Relaxed surfaces of TlTaO3 (Fd-3m)

Miller indices refer to the conventional cell with roughly a = 10.7 Å. A slab's termination, or an adsorbate's site, needn't be the most stable one. Unless it was free, the lattice is the bulk crystal's, which may come from another functional.

A (331) slab (60 O, 20 Ta and 20 Tl atoms), relaxed in r2SCAN with the first 35 atoms held:
100
Lattice="7.5394 0 0 3.7697 16.4317 0 0 0 27.1305" pbc="T T F"
O 9.424 11.481 11.435
O 5.655 8.887 12.047
O 3.282 2.706 12.068
O 8.027 2.706 12.068
O 3.282 13.725 12.342
O 8.027 13.725 12.342
Tl 3.77 6.919 12.511
Tl 7.539 6.919 12.511
Tl 5.655 15.134 12.511
Ta 9.424 15.134 12.511
O 4.257 0.112 12.68
O 7.052 0.112 12.68
O 1.885 4.95 12.975
O 4.257 11.131 12.954
O 7.052 11.131 12.954
O 5.655 2.356 13.586
Ta 3.77 1.73 13.734
Ta 7.539 1.73 13.734
Ta 5.655 9.946 13.734
Tl 9.424 9.946 13.734
O 1.885 1.103 13.882
O 4.257 8.76 14.514
O 7.052 8.76 14.514
O 9.424 14.941 14.493
O 3.282 3.347 14.788
O 8.027 3.347 14.788
Ta 1.885 4.757 14.957
Tl 5.655 4.757 14.957
Tl 3.77 12.972 14.957
Tl 7.539 12.972 14.957
O 3.282 6.166 15.126
O 8.027 6.166 15.126
O 4.257 0.753 15.4
O 7.052 0.753 15.4
O 5.655 11.004 15.421
Tl 8.944 15.875 6.088
O 1.97 1.895 6.9
Tl 5.653 3.227 7.349
O 10.276 14.453 7.447
O 3.448 4.496 7.556
O 7.869 4.454 7.571
Tl 7.465 11.086 7.688
Ta 1.907 3.419 7.828
Tl 3.486 10.182 7.803
Tl 4.789 13.345 7.938
O 5.655 9.586 8.144
O 7.896 15.45 8.174
O 1.879 6.488 8.524
O 5.654 5.536 8.573
Tl 2.086 0.056 8.86
Ta 3.745 5.986 8.98
Ta 7.562 5.974 8.981
Ta 9.201 14.316 9.036
O 7.99 12.94 9.521
O 1.929 2.849 9.58
O 4.267 7.67 9.607
O 3.222 13.051 9.633
O 7.022 7.633 9.665
Ta 5.678 9.189 10.058
O 4.18 10.409 10.241
O 7.151 10.416 10.238
O 3.342 5.048 10.467
O 7.972 5.02 10.455
O 9.531 15.445 10.475
Tl 9.388 9.081 10.563
Tl 5.685 1.801 10.891
O 5.657 12.645 11.062
Ta 3.754 12.143 11.36
Ta 7.513 12.124 11.379
Ta 1.886 3.773 11.488
O 9.435 8.393 15.975
Ta 3.86 7.813 16.217
Ta 7.614 7.775 16.23
O 5.668 7.168 16.253
Ta 9.435 16.219 16.279
O 1.793 4.533 16.866
O 10.861 14.788 16.868
O 7.957 14.845 16.994
O 4.246 9.405 17.146
O 7.066 9.324 17.331
O 4.071 12.097 17.414
Tl 2.621 2.134 17.46
Ta 5.782 10.725 17.573
O 8.027 6.701 17.77
O 7.001 12.223 17.801
O 5.633 0.63 17.878
O 3.402 6.882 17.959
Ta 3.698 13.663 18.268
Ta 2.102 5.652 18.493
Ta 7.556 14.009 18.582
O 5.403 14.101 18.88
O 9.461 13.457 19.014
O 2.944 4.13 19.212
Tl 3.031 9.667 19.287
O 5.325 10.471 19.312
Tl 6.902 7.633 19.773
O 7.587 15.298 19.852
Tl 5.026 0.831 20.173
O 1.409 6.142 20.176
Tl 2.4 4.421 21.504

A (100) slab (24 O, 8 Ta and 8 Tl atoms), relaxed in r2SCAN with the first 16 atoms held:
40
Lattice="7.5394 0 0 0 7.5394 0 0 0 25.5623" pbc="T T F"
O 5.655 3.77 10.805
Tl 0 0 11.448
Tl 3.77 0 11.448
Ta 0 3.77 11.448
Ta 3.77 3.77 11.448
O 1.885 3.77 12.092
O 4.257 2.372 12.781
O 7.052 2.372 12.781
O 4.257 5.167 12.781
O 7.052 5.167 12.781
O 5.655 0 13.471
Tl 1.885 1.885 14.114
Ta 5.655 1.885 14.114
Tl 1.885 5.655 14.114
Ta 5.655 5.655 14.114
O 5.655 3.77 14.757
O 3.181 1.495 7.447
O 0.589 6.045 7.447
Tl 5.351 2.068 8.046
Tl 5.958 5.471 8.046
O 1.885 3.77 8.254
Ta 2.121 1.94 8.877
Ta 1.649 5.599 8.877
O 1.885 0 9.356
O 3.484 2.282 10.096
O 0.513 2.409 10.106
O 3.257 5.13 10.106
O 0.286 5.257 10.096
O 4.294 1.372 15.457
O 7.142 1.599 15.466
O 4.167 5.94 15.466
O 7.015 6.167 15.457
O 1.885 0 16.206
Ta 7.484 0.236 16.685
Ta 3.825 7.303 16.685
O 5.655 0 17.309
Tl 7.356 3.466 17.517
Tl 3.953 4.073 17.517
O 0.39 1.296 18.116
O 3.379 6.243 18.116

A (331) slab (60 O, 20 Ta and 20 Tl atoms), relaxed in r2SCAN with the first 40 atoms held:
100
Lattice="7.5394 0 0 3.7697 16.4317 0 0 0 26.8564" pbc="T T F"
O 5.655 11.004 11.14
Ta 1.885 2.162 11.288
Tl 5.655 2.162 11.288
Ta 3.77 10.378 11.288
Ta 7.539 10.378 11.288
O 9.424 9.752 11.435
O 5.655 7.157 12.047
O 0.487 0.977 12.068
O 3.282 0.977 12.068
O 3.282 11.996 12.342
O 8.027 11.996 12.342
Tl 3.77 5.189 12.511
Tl 7.539 5.189 12.511
Tl 5.655 13.405 12.511
Ta 9.424 13.405 12.511
O 8.027 14.814 12.68
O 10.822 14.814 12.68
O 1.885 3.221 12.975
O 4.257 9.401 12.954
O 7.052 9.401 12.954
O 5.655 0.626 13.586
Ta 0 0 13.734
Ta 3.77 0 13.734
Tl 1.885 8.216 13.734
Ta 5.655 8.216 13.734
O 5.655 15.805 13.882
O 4.257 7.03 14.514
O 7.052 7.03 14.514
O 9.424 13.211 14.493
O 0.487 1.618 14.788
O 3.282 1.618 14.788
Ta 1.885 3.027 14.957
Tl 5.655 3.027 14.957
Tl 3.77 11.243 14.957
Tl 7.539 11.243 14.957
O 3.282 4.436 15.126
O 8.027 4.436 15.126
O 5.655 9.275 15.421
O 8.027 15.455 15.4
O 10.822 15.455 15.4
Tl 5.655 1.978 6.51
O 0.458 0.647 7.083
O 3.312 0.647 7.083
O 3.239 3.303 7.476
O 8.071 3.303 7.476
Ta 1.885 1.672 7.603
Tl 3.631 9.295 7.769
Tl 7.678 9.295 7.769
Tl 5.655 12.196 8.148
O 3.322 13.394 8.086
O 7.987 13.394 8.086
O 5.655 8.156 8.178
O 5.655 3.832 8.822
O 1.885 5.112 8.933
Ta 3.709 4.34 8.96
Ta 7.6 4.34 8.96
Ta 9.424 12.621 9.02
Tl 3.611 15.629 9.053
Tl 7.698 15.629 9.053
O 1.885 1.315 9.476
O 4.304 6.071 9.538
O 7.005 6.071 9.538
O 3.245 11.168 9.562
O 8.064 11.168 9.562
Ta 5.655 7.483 9.951
O 4.13 8.687 10.292
O 7.179 8.687 10.292
O 3.319 3.368 10.517
O 7.99 3.368 10.517
O 9.424 13.698 10.521
Tl 1.885 7.26 10.554
O 1.885 6.732 16.022
Ta 3.759 6.039 16.201
Ta 7.55 6.039 16.201
Ta 9.424 14.471 16.217
Tl 5.655 14.713 16.323
O 5.655 5.419 16.382
O 1.885 2.651 16.91
O 3.344 13.097 17.156
O 7.965 13.097 17.156
O 4.249 7.635 17.316
O 7.06 7.635 17.316
Ta 5.655 8.883 17.42
O 3.884 10.42 17.372
O 7.425 10.42 17.372
O 9.424 15.432 17.777
O 3.192 5.219 17.864
O 8.117 5.219 17.864
Tl 3.68 0.792 18.14
Tl 7.629 0.792 18.14
Ta 1.885 3.728 18.439
Ta 3.748 11.856 18.414
Ta 7.561 11.856 18.414
Tl 1.885 7.649 18.628
O 5.655 12.33 18.835
O 5.655 9.535 19.108
O 9.424 11.744 19.147
Tl 5.655 4.582 19.164
O 3.337 2.937 19.301
O 7.972 2.937 19.301

A (311) slab (48 O, 16 Ta and 16 Tl atoms), relaxed in r2SCAN with the first 40 atoms held:
80
Lattice="7.5394 0 0 -3.7697 12.5027 0 0 0 29.7823" pbc="T T F"
O 5.655 4.272 11.856
Ta 0 0 12.078
Ta 3.77 0 12.078
Ta -1.885 6.251 12.078
Tl 1.885 6.251 12.078
O -1.885 8.231 12.3
O -0.487 10.67 12.688
O 4.257 10.67 12.688
O 1.885 12.228 12.66
O -0.487 6.124 13.492
O 4.257 6.124 13.492
Tl 0 3.41 13.686
Tl 3.77 3.41 13.686
Ta -1.885 9.661 13.686
Tl 1.885 9.661 13.686
O 0.487 0.696 13.88
O 3.282 0.696 13.88
O 1.885 7.094 14.711
O -0.487 8.652 14.683
O 4.257 8.652 14.683
O -1.885 11.092 15.071
Ta 1.885 0.568 15.293
Tl 5.655 0.568 15.293
Ta 0 6.82 15.293
Ta 3.77 6.82 15.293
O 1.885 2.548 15.515
O 0.487 4.987 15.903
O 3.282 4.987 15.903
O -1.885 6.545 15.875
O 0.487 0.441 16.706
O 3.282 0.441 16.706
Ta 1.885 3.978 16.9
Tl 5.655 3.978 16.9
Tl 0 10.229 16.9
Tl 3.77 10.229 16.9
O 0.487 7.515 17.094
O 3.282 7.515 17.094
O 5.655 1.411 17.926
O 0.487 2.969 17.898
O 3.282 2.969 17.898
O 1.996 11.469 7.674
O 5.938 1.735 9.031
Ta 2.011 12.343 9.181
Tl 1.871 2.136 9.566
O 4.011 3.624 9.601
Tl 4.265 8.713 10.016
O 0.455 11.978 10.226
O 3.411 11.712 10.272
Tl 0.036 8.761 10.431
Ta 5.328 2.884 10.539
O -0.481 6.5 10.804
O 4.13 6.563 10.923
O -0.504 1.782 11.482
O 1.907 0.298 11.565
O 4.176 1.878 11.611
Ta 3.754 1.105 18.327
Tl -1.869 7.68 18.277
O 1.921 5.383 18.354
Ta 1.882 7.436 18.394
Ta 0.05 1.14 18.611
O 1.912 9.27 18.823
O 1.985 0.912 19.137
O 3.251 11.87 19.197
O 0.485 11.982 19.353
O 0.491 7.144 19.896
O 3.458 7.124 19.88
Tl -0.718 4.358 20.108
O -0.363 1.993 20.277
Tl 2.87 4.372 20.254
Ta 1.863 10.931 20.313
O 3.561 9.829 20.94
Tl -1.474 11.359 21.112
O 0.551 9.7 21.176
Ta 3.806 8.102 21.408
Ta 0.227 7.659 21.645
O 1.999 12.022 21.737
O -1.837 8.025 21.784
O 0.009 6.028 22.333
O 2.194 7.746 22.317
Tl -0.254 1.124 22.479

A (111) slab (48 O, 16 Ta and 16 Tl atoms), relaxed in r2SCAN with the first 28 atoms held:
80
Lattice="7.5394 0 0 0 13.0586 0 0 0 27.2118" pbc="T T F"
Ta 0 0 11.695
Ta 3.77 0 11.695
Ta 1.885 3.265 11.695
Tl 5.655 3.265 11.695
Ta 0 6.529 11.695
Ta 3.77 6.529 11.695
Tl 1.885 9.794 11.695
Ta 5.655 9.794 11.695
O 0.487 1.895 12.067
O 3.282 1.895 12.067
O 5.655 6.004 12.067
O 4.257 8.424 12.067
O 7.052 8.424 12.067
O 1.885 12.533 12.067
O 1.885 3.828 13.606
O 0.487 6.248 13.606
O 3.282 6.248 13.606
O 5.655 10.357 13.606
O 4.257 12.777 13.606
O 7.052 12.777 13.606
Tl 0 2.176 14.773
Tl 3.77 2.176 14.773
Ta 1.885 5.441 14.773
Tl 5.655 5.441 14.773
Tl 0 8.706 14.773
Tl 3.77 8.706 14.773
Tl 1.885 11.97 14.773
Ta 5.655 11.97 14.773
O 5.673 7.714 7.201
O 1.504 1.882 7.302
O 2.07 12.193 7.895
Tl 0.443 3.948 8.221
Tl 4.251 11.345 8.283
Tl 0.209 10.803 8.454
Tl 1.862 7.433 8.613
Ta 1.852 0.829 8.732
Tl 5.704 1.306 8.773
Tl 3.749 4.169 8.762
Ta 5.652 7.607 8.954
O 4.133 6.702 9.628
O 7.194 6.784 9.649
O 0.28 0.298 9.667
O 3.528 0.461 9.704
O 5.586 9.313 9.709
O 1.907 2.655 9.799
O 3.297 4.646 11.212
O 1.896 7.075 11.191
O 4.26 11.176 11.238
O 7.055 11.154 11.239
O 5.671 0.531 11.28
O 0.506 4.667 11.264
O 5.741 0.605 15.834
O 0.474 4.704 15.799
O 3.305 4.725 15.806
O 1.872 7.234 15.79
O 4.33 11.249 15.838
O 7.154 11.165 15.852
O 5.658 4.981 17.412
O 3.298 9.058 17.421
O 4.316 2.468 17.484
O 1.89 11.522 17.516
O 7.033 2.477 17.631
Ta 1.939 7.63 17.637
Ta 5.659 1.083 17.656
Ta 7.518 11.009 17.706
O 0.629 9.152 17.933
Ta 3.826 4.433 18.014
Ta 7.505 4.449 18.034
O 1.896 3.923 18.094
O 0.513 6.417 18.076
Ta 3.754 10.925 18.129
O 3.26 6.398 18.191
O 5.746 10.439 18.167
O 4.349 12.877 18.242
O 7.075 12.821 18.251
Tl 1.939 1.366 19.059
Tl 5.753 7.633 19.086
O 4.136 4.121 19.721
O 7.207 4.315 19.766
O 3.361 10.61 19.788
